Relaxed structures: MgS0.8125Te0.1875/MgS0.3125Se0.6875 on InP(001)

Each layer is strained to the substrate's lattice, and an alloy is one quasirandom cell.

A superlattice of the two layers (Mg48S29Se15Te4), relaxed in r2SCAN:
96
Lattice="8.3226 0 0 0 8.3226 0 0 0 34.2536" pbc="T T T"
Mg 0.001 0.039 0.704
Mg 0.014 4.125 0.668
Mg 4.15 4.217 0.781
Mg 4.159 8.267 0.816
S 2.042 0.031 2.092
S 6.28 0.031 2.085
S 2.042 4.13 2.075
S 6.281 4.13 2.051
Mg 1.92 6.238 3.346
Mg 6.403 6.233 3.336
Mg 2.092 2.085 3.494
Mg 6.23 2.089 3.485
S 8.32 2.083 4.814
S 8.32 6.239 4.844
S 4.163 2.082 4.899
Te 4.164 6.238 4.895
Mg 8.321 0.015 6.166
Mg -0.001 4.146 6.17
Mg 4.162 0.162 6.447
Mg 4.162 3.997 6.451
S 1.981 0.028 7.643
S 6.342 0.028 7.643
S 1.981 4.132 7.644
S 6.342 4.132 7.645
Mg 1.884 2.08 9.012
Mg 6.438 2.08 9.01
Mg 1.906 6.24 8.971
Mg 6.416 6.241 8.969
Te 4.163 2.083 10.54
Te 4.162 6.237 10.538
S 8.321 6.238 10.538
S 8.321 2.082 10.55
Mg 8.321 0.017 11.905
Mg 8.316 4.141 11.918
Mg 4.167 4.163 12.31
Mg 4.163 8.317 12.298
S 1.965 0.036 13.426
S 6.358 0.035 13.433
S 1.966 4.123 13.439
S 6.358 4.122 13.462
Mg 1.876 6.245 14.69
Mg 6.45 6.253 14.71
Mg 2.021 2.075 14.845
Mg 6.301 2.062 14.866
S 4.151 2.059 16.175
Te 4.155 6.262 16.185
S 0.011 2.061 16.275
S 0.012 6.259 16.26
Mg 0.004 4.166 17.576
Mg 0.056 8.318 17.649
Mg 4.161 3.985 17.7
Mg 4.101 0.175 17.774
S 2.043 0.019 19.136
Se 2.046 4.146 19.128
Se 6.279 4.147 19.13
Se 6.275 0.015 19.152
Mg 1.984 2.024 20.563
Mg 6.334 2.092 20.643
Mg 6.242 6.232 20.637
Mg 2.08 6.301 20.555
S 0.025 2.086 22.039
Se 4.134 2.088 21.973
S 0.026 6.238 21.962
S 4.135 6.238 21.955
Mg 0.006 8.302 23.33
Mg 0.07 4.184 23.369
Mg 4.091 4.23 23.404
Mg 4.155 8.257 23.363
S 2.072 4.176 24.825
Se 6.25 4.175 24.821
Se 2.072 8.31 24.84
Se 6.25 8.311 24.829
Mg 2.081 2.149 26.251
Mg 6.241 2.08 26.323
Mg 2.074 6.176 26.271
Mg 6.245 6.245 26.341
Se 0.024 2.079 27.803
Se 4.136 2.079 27.802
Se 0.023 6.244 27.802
Se 4.136 6.244 27.802
Mg 0.003 4.169 29.291
Mg 4.157 4.165 29.298
Mg 0.075 8.313 29.321
Mg 4.084 8.319 29.328
Se 6.246 8.299 30.746
Se 2.075 4.185 30.795
Se 6.246 4.186 30.787
S 2.075 8.301 30.775
Mg 2.036 2.015 32.168
Mg 6.286 2.067 32.217
Mg 2.081 6.309 32.257
Mg 6.24 6.257 32.309
S 0.013 2.065 33.566
Se 4.147 2.065 33.627
S 0.013 6.26 33.641
S 4.148 6.258 33.646
